Relaxed crystal structures

TiCr2 (P63/mmc), relaxed in r2SCAN:
{"group": "P6_3/mmc", "cell": {"a": 4.853, "c": 7.797}, "sites": [["Ti", "4f", "1/3", "2/3", 0.0604], ["Cr", "2a", 0, 0, 0], ["Cr", "6h", 0.8302, 0.6604, 0.25]]}

Cr2Be3B (P63/mmc), no spin, relaxed in r2SCAN:
{"group": "P6_3/mmc", "cell": {"a": 4.088, "c": 6.706}, "sites": [["Cr", "4f", "1/3", "2/3", 0.0613], ["B", "2a", 0, 0, 0], ["Be", "6h", 0.833, 0.666, 0.25]]}

Cr2BeB3 (P63/mmc), relaxed in r2SCAN:
{"group": "P6_3/mmc", "cell": {"a": 4.017, "c": 6.333}, "sites": [["Cr", "4f", "1/3", "2/3", 0.0631], ["Be", "2a", 0, 0, 0], ["B", "6h", 0.8207, 0.6414, 0.25]]}

CrBe2 (P63/mmc), relaxed in PBE:
{"group": "P6_3/mmc", "cell": {"a": 4.241, "c": 6.964}, "sites": [["Cr", "4f", "1/3", "2/3", 0.0643], ["Be", "2a", 0, 0, 0], ["Be", "6h", 0.8306, 0.6612, 0.25]]}

LiCr2B3 (P63/mmc), relaxed in r2SCAN:
{"group": "P6_3/mmc", "cell": {"a": 4.097, "c": 6.319}, "sites": [["Cr", "4f", "1/3", "2/3", 0.0644], ["Li", "2a", 0, 0, 0], ["B", "6h", 0.8126, 0.6252, 0.25]]}

CrB2 (P63/mmc), relaxed in r2SCAN:
{"group": "P6_3/mmc", "cell": {"a": 3.926, "c": 6.355}, "sites": [["Cr", "4f", "1/3", "2/3", 0.0628], ["B", "2a", 0, 0, 0], ["B", "6h", 0.8253, 0.6506, 0.25]]}

LiCr2Be3 (P63/mmc), relaxed in r2SCAN:
{"group": "P6_3/mmc", "cell": {"a": 4.478, "c": 7.257}, "sites": [["Cr", "4f", "1/3", "2/3", 0.0679], ["Li", "2a", 0, 0, 0], ["Be", "6h", 0.8257, 0.6514, 0.25]]}

MgCr2Be3 (P63/mmc), relaxed in r2SCAN:
{"group": "P6_3/mmc", "cell": {"a": 4.64, "c": 7.61}, "sites": [["Cr", "4f", "1/3", "2/3", 0.0711], ["Mg", "2a", 0, 0, 0], ["Be", "6h", 0.8202, 0.6404, 0.25]]}
